Relaxed structures from a DFT study of interstitial H next to interstitial N in SiC (P63mc)

They can include metastable forms and reference structures, such as a clean host or a free molecule. Learned potentials proposed many of the starting structures, and made any amorphous part.

A periodic cell (C200HNSi200, charge +1, net moment 1 μB), relaxed in r2SCAN:
402
Lattice="15.3894 0 0 -7.6947 13.3276 0 0 0 20.1543" pbc="T T T"
Si 1.547 2.67 0.001
Si 0.007 5.336 0
Si -1.532 8.003 0.001
Si 4.62 7.999 -0.002
Si 7.698 8 -0.001
Si -6.149 10.667 0.002
Si 6.16 10.665 -0.001
C 6.269 0.066 1.751
C 0.008 0.006 1.887
C 3.111 0.005 1.881
C 9.27 0.016 1.866
C 12.326 0.007 1.883
C -1.53 2.67 1.889
C 1.55 2.663 1.897
C 4.626 2.668 1.888
C 7.726 2.69 1.866
C 10.789 2.676 1.881
C -3.07 5.337 1.889
C 0.005 5.335 1.892
C 3.081 5.332 1.889
C 6.161 5.334 1.887
C 9.246 5.342 1.883
C -4.608 8.002 1.887
C -1.537 8.009 1.897
C 1.541 8 1.889
C 4.618 7.998 1.889
C 7.697 7.999 1.891
C -6.148 10.667 1.904
C -3.058 10.69 1.881
C 0.006 10.67 1.888
C 3.082 10.666 1.887
C 6.159 10.664 1.891
Si -2.937 12.521 2.272
Si 0.003 1.78 2.521
Si 3.09 1.773 2.524
Si 6.195 1.812 2.474
Si 9.255 1.79 2.505
Si 12.321 1.782 2.516
Si -1.534 4.446 2.519
Si 1.543 4.443 2.52
Si 4.621 4.446 2.517
Si 10.781 4.449 2.516
Si 7.709 4.458 2.509
Si -3.074 7.11 2.521
Si 0.002 7.112 2.52
Si 3.078 7.109 2.519
Si 6.155 7.109 2.518
Si 9.236 7.11 2.518
Si -4.613 9.767 2.522
Si -1.537 9.788 2.524
Si 1.543 9.776 2.517
Si 4.616 9.773 2.518
Si 7.691 9.772 2.523
Si -6.16 12.447 2.522
Si 3.097 12.445 2.509
Si 6.158 12.441 2.518
Si 0.049 12.457 2.474
H -4.279 11.746 3.695
N -2.586 12.725 3.987
C 3.071 1.741 4.435
C -0.012 1.775 4.421
C 6.199 1.836 4.384
C 9.247 1.785 4.406
C 12.312 1.778 4.414
C -1.541 4.442 4.417
C 1.535 4.438 4.418
C 4.608 4.43 4.413
C 10.773 4.444 4.414
C 7.698 4.455 4.407
C -3.086 7.1 4.421
C -0.007 7.108 4.418
C 3.068 7.103 4.415
C 6.14 7.098 4.414
C 9.208 7.08 4.416
C -4.69 9.674 4.435
C -1.574 9.786 4.435
C 1.523 9.774 4.413
C 4.6 9.766 4.414
C 7.661 9.755 4.419
C -6.279 12.426 4.435
C 0.072 12.448 4.385
C 3.089 12.437 4.407
C 6.119 12.432 4.416
C -3.661 12.103 4.519
Si 9.279 0.009 5.031
Si 12.299 0.002 5.04
Si 6.343 0.109 5.001
Si 1.522 2.669 5.049
Si 4.62 2.656 5.039
Si 7.725 2.701 5.031
Si 10.779 2.67 5.037
Si 13.843 2.669 5.043
Si -0.005 5.329 5.042
Si 3.073 5.327 5.04
Si 6.149 5.324 5.036
Si 9.228 5.321 5.04
Si 12.31 5.323 5.043
Si -1.545 7.982 5.049
Si 1.533 7.996 5.04
Si 4.605 7.991 5.039
Si 7.675 7.979 5.042
Si -0.008 10.671 5.039
Si 3.068 10.66 5.036
Si 6.13 10.655 5.042
Si 15.309 0.004 5.056
Si 10.735 7.926 5.056
Si 9.175 10.629 5.061
Si 2.832 0.037 5.183
Si -3.17 10.431 5.183
C 15.361 0 6.945
C 1.525 2.662 6.938
C 4.61 2.658 6.923
C 7.689 2.661 6.92
C 10.767 2.663 6.928
C 13.841 2.664 6.933
C -0.006 5.328 6.93
C 3.07 5.326 6.928
C 6.147 5.324 6.925
C 9.224 5.32 6.93
C 12.305 5.325 6.933
C -1.549 7.987 6.938
C 1.53 7.994 6.928
C 4.607 7.992 6.928
C 7.682 7.987 6.931
C 10.758 7.973 6.945
C -0.011 10.661 6.923
C 3.067 10.659 6.925
C 6.141 10.657 6.931
C 9.212 10.65 6.943
C -1.574 13.308 6.866
C 1.532 13.326 6.92
C 4.602 13.326 6.93
C 3.023 0.004 7.008
C -3.103 10.613 7.008
Si 7.686 0.884 7.546
Si 1.49 0.902 7.611
Si 4.596 0.889 7.553
Si 10.763 0.889 7.562
Si 13.827 0.89 7.573
Si 9.228 3.547 7.562
Si -0.012 3.556 7.567
Si 3.068 3.552 7.562
Si 6.149 3.55 7.557
Si 12.304 3.55 7.565
Si -1.545 6.209 7.567
Si 1.532 6.216 7.561
Si 4.609 6.215 7.559
Si 7.685 6.21 7.562
Si 10.761 6.2 7.573
Si -3.091 8.836 7.611
Si -0.007 8.879 7.562
Si 3.069 8.882 7.559
Si 6.144 8.879 7.562
Si 9.218 8.868 7.573
Si -4.65 11.532 7.599
Si -1.549 11.534 7.553
Si 1.532 11.548 7.557
Si 4.603 11.548 7.562
Si 7.671 11.547 7.573
C 4.609 0.881 9.446
C 7.679 0.88 9.439
C 6.148 3.549 9.45
C -1.55 11.549 9.447
C 1.53 11.547 9.45
C 1.517 0.891 9.485
C 10.762 0.886 9.454
C 13.837 0.888 9.463
C 3.07 3.549 9.455
C 9.226 3.547 9.454
C -0.009 3.553 9.46
C 12.304 3.55 9.458
C -1.545 6.214 9.46
C 1.533 6.217 9.455
C 4.61 6.216 9.453
C 7.687 6.214 9.455
C 10.764 6.209 9.463
C -3.087 8.865 9.486
C -0.009 8.882 9.455
C 3.071 8.882 9.453
C 6.148 8.881 9.456
C 9.225 8.878 9.464
C -4.632 11.542 9.476
C 4.608 11.548 9.455
C 7.683 11.548 9.464
Si 1.529 2.67 10.092
Si 4.61 2.662 10.076
Si 7.686 2.661 10.072
Si 10.766 2.662 10.08
Si 13.842 2.665 10.085
Si -0.005 5.329 10.084
Si 3.072 5.329 10.079
Si 6.148 5.327 10.077
Si 9.225 5.324 10.082
Si 12.306 5.325 10.085
Si -1.541 7.986 10.092
Si 1.533 7.994 10.079
Si 4.609 7.993 10.079
Si 7.685 7.99 10.083
Si 10.76 7.983 10.095
Si -3.086 10.654 10.087
Si -0.007 10.659 10.076
Si 3.07 10.659 10.077
Si 6.145 10.658 10.083
Si 9.218 10.654 10.092
Si -4.629 13.326 10.087
Si -1.549 13.322 10.076
Si 1.53 13.323 10.072
Si 4.606 13.325 10.082
Si 7.676 13.324 10.095
C 3.073 -0.001 11.97
C 9.228 -0.001 11.96
C 1.534 2.667 11.975
C 4.612 2.663 11.963
C 7.69 2.662 11.96
C 10.769 2.664 11.966
C 13.847 2.665 11.971
C -0.003 5.33 11.971
C 3.074 5.33 11.967
C 6.151 5.329 11.964
C 9.229 5.328 11.968
C 12.309 5.329 11.971
C -1.54 7.993 11.975
C 1.535 7.995 11.967
C 4.612 7.995 11.966
C 7.689 7.994 11.97
C 10.766 7.992 11.977
C -3.081 10.659 11.97
C -0.005 10.66 11.963
C 3.073 10.66 11.964
C 6.15 10.66 11.97
C 9.226 10.659 11.975
C -1.544 13.325 11.962
C 4.612 13.326 11.968
C 7.687 13.325 11.977
Si -0.004 1.777 12.603
Si 3.074 1.777 12.599
Si 6.152 1.776 12.592
Si 9.231 1.776 12.592
Si 12.308 1.776 12.598
Si -1.541 4.442 12.602
Si 1.536 4.444 12.603
Si 4.613 4.442 12.595
Si 7.69 4.441 12.593
Si 10.769 4.441 12.598
Si -3.081 7.105 12.603
Si -0.001 7.106 12.603
Si 3.075 7.107 12.598
Si 6.151 7.106 12.598
Si 9.227 7.105 12.602
Si -4.622 9.771 12.602
Si -1.541 9.771 12.599
Si 1.536 9.772 12.595
Si 4.612 9.771 12.598
Si 7.688 9.77 12.602
Si -6.161 12.437 12.602
Si -3.082 12.438 12.597
Si -0.004 12.438 12.592
Si 3.074 12.437 12.593
Si 6.149 12.436 12.602
C 0 1.778 14.496
C 3.078 1.778 14.492
C 6.156 1.779 14.485
C 9.235 1.778 14.485
C 12.313 1.778 14.492
C -1.538 4.444 14.496
C 1.539 4.444 14.496
C 4.617 4.444 14.489
C 7.695 4.446 14.486
C 10.773 4.445 14.492
C -3.078 7.109 14.496
C 0.001 7.108 14.496
C 3.078 7.109 14.493
C 6.155 7.109 14.493
C 9.232 7.11 14.495
C -4.617 9.774 14.494
C -1.538 9.774 14.492
C 1.54 9.773 14.489
C 4.617 9.773 14.493
C 7.693 9.774 14.496
C -6.156 12.439 14.494
C -3.077 12.44 14.49
C 0.002 12.44 14.485
C 3.08 12.438 14.486
C 6.156 12.438 14.495
Si 0 0 15.116
Si 3.078 0.001 15.112
Si 6.159 0.002 15.105
Si 9.239 0 15.103
Si 12.313 0 15.113
Si -1.538 2.667 15.117
Si 1.54 2.667 15.116
Si 4.618 2.669 15.109
Si 7.697 2.671 15.103
Si 10.774 2.667 15.11
Si -3.077 5.332 15.117
Si 0.001 5.332 15.119
Si 3.079 5.333 15.116
Si 6.156 5.333 15.112
Si 9.234 5.333 15.113
Si -4.617 7.998 15.116
Si -1.538 7.998 15.116
Si 1.54 7.998 15.116
Si 4.617 7.997 15.116
Si 7.694 7.997 15.117
Si -6.156 10.662 15.116
Si -3.077 10.663 15.112
Si 0.003 10.663 15.109
Si 3.079 10.663 15.112
Si 6.155 10.662 15.117
C 0.005 0.001 17.006
C 3.082 0.003 17
C 6.166 0.007 16.993
C 9.248 0.001 16.987
C 12.319 0.002 17.001
C -1.534 2.669 17.005
C 1.543 2.669 17.005
C 4.622 2.672 16.997
C 7.702 2.678 16.987
C 10.78 2.67 16.998
C -3.073 5.335 17.005
C 0.004 5.334 17.008
C 3.081 5.334 17.005
C 6.16 5.335 17.002
C 9.238 5.338 17.001
C -4.614 8.001 17.006
C -1.535 8 17.005
C 1.543 7.999 17.005
C 4.62 7.999 17.005
C 7.698 8 17.007
C -6.153 10.665 17.006
C -3.074 10.665 17
C 0.007 10.664 16.997
C 3.083 10.664 17.002
C 6.16 10.664 17.007
Si 1.543 0.892 17.63
Si 4.623 0.896 17.616
Si 7.717 0.902 17.598
Si 10.783 0.894 17.624
Si 13.856 0.892 17.632
Si 0.005 3.557 17.636
Si 3.082 3.558 17.632
Si 6.162 3.559 17.625
Si 9.243 3.562 17.624
Si 12.318 3.559 17.632
Si -1.534 6.224 17.636
Si 1.543 6.223 17.635
Si 4.621 6.223 17.633
Si 7.699 6.223 17.633
Si 10.778 6.224 17.632
Si -3.073 8.888 17.63
Si 0.005 8.888 17.632
Si 3.082 8.888 17.633
Si 6.159 8.887 17.636
Si 9.237 8.889 17.636
Si -4.613 11.553 17.628
Si -1.53 11.553 17.616
Si 1.545 11.555 17.625
Si 4.622 11.553 17.633
Si 7.699 11.553 17.636
C 1.547 0.893 19.529
C 4.632 0.897 19.509
C 7.741 0.916 19.475
C 10.793 0.898 19.518
C 13.861 0.894 19.528
C 0.009 3.558 19.534
C 3.085 3.557 19.53
C 6.166 3.559 19.524
C 9.251 3.568 19.518
C 12.323 3.562 19.528
C -1.532 6.227 19.534
C 1.545 6.224 19.532
C 4.622 6.223 19.53
C 7.701 6.224 19.53
C 10.782 6.228 19.528
C -3.07 8.89 19.529
C 0.006 8.891 19.53
C 3.082 8.889 19.53
C 6.16 8.888 19.533
C 9.239 8.891 19.535
C -4.61 11.555 19.527
C -1.525 11.56 19.509
C 1.547 11.558 19.524
C 4.624 11.555 19.53
C 7.702 11.554 19.535
Si 3.087 0.01 20.128
Si 6.214 0.034 20.058
Si 9.258 0.013 20.129
Si 12.324 0.006 20.147
Si 4.625 2.671 20.143
Si 7.718 2.681 20.129
Si 10.786 2.674 20.144
Si 6.162 5.336 20.149
Si 9.244 5.34 20.147
Si -3.066 10.667 20.129
Si 0.008 10.668 20.143
Si 3.084 10.666 20.149
Si 0.006 0.004 20.15
Si -1.53 2.67 20.152
Si -3.07 5.337 20.152
Si 3.083 5.335 20.152
Si -4.611 8.001 20.15
Si 1.544 8 20.152

A periodic cell (C200HNSi200), relaxed in r2SCAN:
402
Lattice="15.3894 0 0 -7.6947 13.3276 0 0 0 20.1543" pbc="T T T"
Si 0.008 0.004 0
Si -1.529 2.67 -0.001
Si 1.549 2.666 0.005
Si -3.069 5.338 -0.001
Si 0.007 5.336 0.003
Si 3.084 5.333 0
Si -4.61 8.002 0
Si -1.533 8.005 0.005
Si 1.543 8.001 0
Si 4.62 7.999 0
Si 7.699 7.999 0.002
Si -6.149 10.667 0.008
Si 6.16 10.665 0.002
C 6.278 0.071 1.747
C 0.007 0.004 1.888
C 9.273 0.017 1.867
C 12.327 0.007 1.882
C -1.528 2.671 1.889
C 1.553 2.66 1.898
C 4.628 2.665 1.89
C 7.729 2.692 1.867
C 10.792 2.677 1.881
C -3.069 5.338 1.889
C 0.006 5.335 1.893
C 3.082 5.331 1.89
C 6.161 5.332 1.887
C 9.248 5.341 1.882
C -4.61 8.001 1.888
C -1.537 8.012 1.898
C 1.54 8.001 1.89
C 4.617 7.997 1.889
C 7.696 7.997 1.892
C -6.153 10.664 1.905
C -3.066 10.69 1.88
C 0.004 10.673 1.89
C 3.081 10.667 1.887
C 6.157 10.664 1.892
C -4.587 13.325 1.88
Si -2.925 12.528 2.325
Si 0.006 1.778 2.523
Si 3.096 1.758 2.53
Si 6.198 1.806 2.484
Si 9.257 1.791 2.508
Si 12.323 1.782 2.517
Si -1.533 4.446 2.52
Si 1.544 4.439 2.522
Si 4.622 4.441 2.519
Si 7.711 4.456 2.511
Si 10.783 4.45 2.517
Si -3.075 7.113 2.523
Si 0 7.115 2.522
Si 3.077 7.108 2.52
Si 6.154 7.107 2.519
Si 9.237 7.11 2.521
Si -4.613 9.77 2.531
Si -1.546 9.8 2.53
Si 1.539 9.779 2.519
Si 4.615 9.774 2.519
Si 7.691 9.772 2.526
Si -6.158 12.445 2.531
Si 3.098 12.447 2.511
Si 6.158 12.442 2.521
Si 0.046 12.461 2.484
H -4.271 11.751 3.717
N -2.549 12.745 3.96
C 3.075 1.736 4.435
C -0.01 1.774 4.422
C 9.257 1.791 4.408
C 12.316 1.779 4.415
C 6.225 1.856 4.389
C -1.539 4.443 4.418
C 1.536 4.435 4.419
C 4.609 4.428 4.414
C 10.777 4.446 4.415
C 7.704 4.461 4.408
C -3.086 7.101 4.422
C -0.008 7.11 4.419
C 3.067 7.102 4.416
C 6.138 7.097 4.415
C 9.205 7.074 4.417
C -4.705 9.655 4.437
C -1.576 9.792 4.435
C 1.522 9.775 4.414
C 4.598 9.765 4.415
C 7.656 9.751 4.42
C -6.303 12.422 4.437
C 3.098 12.438 4.408
C 6.111 12.432 4.417
C 0.102 12.46 4.389
C -3.657 12.105 4.547
Si 9.289 0.013 5.031
Si 12.301 0.002 5.04
Si 6.331 0.101 4.958
Si 4.63 2.644 5.031
Si -1.541 2.669 5.042
Si 1.532 2.66 5.046
Si 7.733 2.707 5.031
Si 10.785 2.673 5.037
Si -3.076 5.328 5.042
Si -0.003 5.33 5.041
Si 3.075 5.324 5.038
Si 6.15 5.322 5.034
Si 9.23 5.322 5.04
Si -1.548 7.994 5.046
Si 1.531 7.998 5.038
Si 4.604 7.99 5.038
Si 7.675 7.977 5.04
Si -0.013 10.685 5.031
Si 3.066 10.662 5.034
Si 6.129 10.655 5.04
Si 10.729 7.927 5.054
Si 9.177 10.63 5.055
Si 7.613 13.326 5.054
Si 2.849 0.004 5.161
Si -3.189 10.463 5.161
C 9.231 0.001 6.922
C 12.297 0 6.932
C 15.358 0.001 6.947
C 1.526 2.662 6.938
C 4.611 2.656 6.921
C 7.694 2.663 6.922
C 10.77 2.664 6.929
C 13.843 2.664 6.934
C -0.006 5.328 6.93
C 3.071 5.325 6.928
C 6.148 5.323 6.925
C 9.226 5.319 6.932
C 12.306 5.326 6.934
C -1.549 7.988 6.938
C 1.53 7.994 6.928
C 4.607 7.991 6.928
C 7.682 7.986 6.931
C 10.757 7.97 6.947
C 9.211 10.649 6.942
C -0.011 10.663 6.921
C 3.067 10.66 6.925
C 6.14 10.657 6.931
C -1.573 13.308 6.852
C 3.015 0.005 7.007
C -3.105 10.606 7.007
Si 4.595 0.881 7.54
Si 7.68 0.881 7.535
Si -1.557 11.536 7.54
Si 1.494 0.898 7.606
Si 10.764 0.89 7.563
Si 13.829 0.889 7.572
Si 3.07 3.548 7.557
Si 6.15 3.547 7.553
Si 9.23 3.547 7.563
Si -0.009 3.555 7.564
Si 12.306 3.551 7.564
Si -1.543 6.212 7.564
Si 1.533 6.217 7.559
Si 4.61 6.214 7.557
Si 7.687 6.209 7.56
Si 10.762 6.201 7.572
Si -3.092 8.842 7.606
Si -0.009 8.882 7.557
Si 3.069 8.883 7.557
Si 6.144 8.879 7.56
Si 9.22 8.869 7.569
Si -4.647 11.534 7.591
Si 4.603 11.549 7.56
Si 7.673 11.548 7.569
Si 1.529 11.55 7.553
C 4.609 0.88 9.442
C 7.679 0.88 9.435
C 6.148 3.549 9.449
C -1.551 11.549 9.442
C 1.53 11.547 9.449
C 1.515 0.892 9.486
C 10.763 0.887 9.456
C 13.836 0.888 9.465
C 3.071 3.548 9.454
C 9.227 3.547 9.456
C -0.008 3.553 9.46
C 12.305 3.551 9.459
C -1.544 6.214 9.46
C 1.533 6.217 9.455
C 4.611 6.215 9.453
C 7.688 6.213 9.455
C 10.765 6.208 9.465
C -3.087 8.863 9.486
C -0.009 8.882 9.454
C 3.071 8.882 9.453
C 6.148 8.881 9.456
C 9.225 8.877 9.464
C -4.633 11.542 9.475
C 4.607 11.549 9.455
C 7.683 11.548 9.464
Si 1.529 2.668 10.089
Si 4.61 2.659 10.071
Si 7.686 2.659 10.069
Si 10.767 2.663 10.08
Si 13.843 2.665 10.084
Si -0.005 5.329 10.082
Si 3.072 5.327 10.076
Si 6.149 5.326 10.075
Si 9.226 5.323 10.081
Si 12.307 5.326 10.084
Si -1.542 7.987 10.089
Si 1.533 7.994 10.076
Si 4.609 7.993 10.077
Si 7.686 7.99 10.081
Si 10.761 7.983 10.093
Si -3.087 10.653 10.081
Si -0.009 10.661 10.071
Si 3.069 10.659 10.075
Si 6.145 10.658 10.081
Si 9.22 10.654 10.089
Si -4.629 13.325 10.081
Si -1.55 13.321 10.07
Si 1.528 13.324 10.069
Si 4.606 13.325 10.081
Si 7.677 13.325 10.093
C 3.073 -0.001 11.968
C 9.227 -0.001 11.959
C 1.535 2.668 11.975
C 4.612 2.662 11.961
C 7.69 2.661 11.959
C 10.77 2.664 11.967
C 13.848 2.665 11.971
C -0.002 5.33 11.97
C 3.074 5.329 11.966
C 6.151 5.328 11.964
C 9.229 5.328 11.968
C 12.309 5.329 11.971
C -1.54 7.993 11.975
C 1.535 7.995 11.966
C 4.612 7.994 11.966
C 7.689 7.993 11.969
C 10.766 7.991 11.977
C -3.081 10.659 11.968
C -0.006 10.66 11.961
C 3.073 10.66 11.964
C 6.149 10.659 11.969
C 9.226 10.658 11.974
C -1.544 13.325 11.96
C 4.612 13.326 11.968
C 7.686 13.325 11.977
Si -0.004 1.776 12.603
Si 3.075 1.776 12.598
Si 6.152 1.775 12.59
Si 9.23 1.776 12.591
Si 12.309 1.776 12.598
Si -1.541 4.442 12.601
Si 1.536 4.443 12.602
Si 4.613 4.44 12.594
Si 7.69 4.44 12.592
Si 10.77 4.441 12.598
Si -3.081 7.106 12.603
Si -0.001 7.106 12.602
Si 3.074 7.107 12.597
Si 6.151 7.105 12.597
Si 9.227 7.105 12.602
Si -4.621 9.771 12.6
Si -1.541 9.772 12.598
Si 1.535 9.772 12.594
Si 4.612 9.771 12.597
Si 7.688 9.77 12.601
Si -6.161 12.437 12.6
Si -3.082 12.437 12.595
Si -0.004 12.438 12.59
Si 3.073 12.437 12.592
Si 6.15 12.436 12.602
C 0.001 1.777 14.496
C 3.078 1.778 14.492
C 6.156 1.779 14.484
C 9.235 1.778 14.485
C 12.313 1.777 14.492
C -1.538 4.444 14.496
C 1.539 4.444 14.496
C 4.617 4.444 14.489
C 7.695 4.446 14.485
C 10.773 4.445 14.492
C -3.078 7.109 14.496
C 0.001 7.108 14.496
C 3.078 7.108 14.493
C 6.155 7.109 14.492
C 9.232 7.109 14.495
C -4.617 9.774 14.494
C -1.538 9.774 14.492
C 1.54 9.773 14.489
C 4.616 9.773 14.492
C 7.693 9.773 14.495
C -6.156 12.439 14.494
C -3.077 12.44 14.489
C 0.002 12.439 14.484
C 3.08 12.438 14.485
C 6.156 12.438 14.495
Si 0.001 0 15.117
Si 3.079 0.001 15.112
Si 6.158 0.002 15.106
Si 9.238 0 15.103
Si 12.313 0 15.113
Si -1.537 2.667 15.117
Si 1.541 2.667 15.117
Si 4.618 2.668 15.11
Si 7.696 2.671 15.103
Si 10.775 2.667 15.111
Si -3.076 5.333 15.117
Si 0.001 5.332 15.119
Si 3.079 5.332 15.116
Si 6.156 5.332 15.113
Si 9.234 5.333 15.113
Si -4.617 7.998 15.117
Si -1.537 7.998 15.117
Si 1.54 7.998 15.116
Si 4.617 7.997 15.116
Si 7.694 7.997 15.118
Si -6.156 10.662 15.117
Si -3.077 10.663 15.112
Si 0.002 10.663 15.11
Si 3.079 10.663 15.113
Si 6.155 10.662 15.118
C 0.005 0.001 17.005
C 3.082 0.002 17
C 6.166 0.006 16.993
C 9.248 0.001 16.987
C 12.319 0.002 17.001
C -1.533 2.668 17.005
C 1.544 2.668 17.005
C 4.622 2.671 16.997
C 7.702 2.678 16.987
C 10.78 2.67 16.998
C -3.073 5.335 17.005
C 0.004 5.334 17.008
C 3.082 5.333 17.005
C 6.16 5.335 17.002
C 9.238 5.338 17.001
C -4.614 8.001 17.005
C -1.535 8 17.005
C 1.543 7.999 17.005
C 4.62 7.999 17.005
C 7.698 8 17.007
C -6.153 10.664 17.005
C -3.074 10.665 17
C 0.007 10.664 16.997
C 3.083 10.664 17.002
C 6.159 10.664 17.007
Si 1.544 0.891 17.633
Si 4.622 0.894 17.62
Si 7.717 0.902 17.601
Si 10.783 0.893 17.625
Si 13.857 0.891 17.634
Si 0.006 3.557 17.638
Si 3.083 3.556 17.635
Si 6.162 3.557 17.628
Si 9.243 3.561 17.625
Si 12.319 3.559 17.633
Si -1.534 6.224 17.638
Si 1.543 6.223 17.637
Si 4.621 6.222 17.635
Si 7.699 6.223 17.634
Si 10.778 6.225 17.634
Si -3.073 8.889 17.633
Si 0.004 8.889 17.635
Si 3.081 8.888 17.635
Si 6.159 8.887 17.637
Si 9.237 8.889 17.638
Si -4.613 11.553 17.632
Si -1.531 11.553 17.62
Si 1.545 11.555 17.628
Si 4.621 11.553 17.634
Si 7.699 11.552 17.638
C 1.547 0.892 19.528
C 4.631 0.895 19.51
C 7.741 0.916 19.474
C 10.793 0.898 19.518
C 13.862 0.894 19.528
C 0.011 3.558 19.534
C 3.086 3.556 19.531
C 6.166 3.557 19.525
C 9.252 3.568 19.518
C 12.325 3.562 19.528
C -1.531 6.228 19.534
C 1.545 6.224 19.532
C 4.622 6.222 19.531
C 7.701 6.224 19.53
C 10.782 6.228 19.528
C -3.071 8.891 19.528
C 0.005 8.892 19.531
C 3.082 8.889 19.531
C 6.16 8.888 19.533
C 9.238 8.89 19.535
C -4.612 11.554 19.526
C -1.527 11.56 19.51
C 1.547 11.558 19.525
C 4.623 11.555 19.53
C 7.701 11.553 19.535
Si 3.087 0.006 20.142
Si 6.213 0.034 20.067
Si 9.257 0.014 20.133
Si 12.324 0.006 20.149
Si 4.627 2.667 20.149
Si 7.718 2.679 20.133
Si 10.787 2.674 20.146
Si 9.245 5.339 20.149
Si -3.069 10.668 20.142
Si 0.005 10.671 20.149
Si 6.163 5.334 20.152
Si 3.083 10.667 20.152
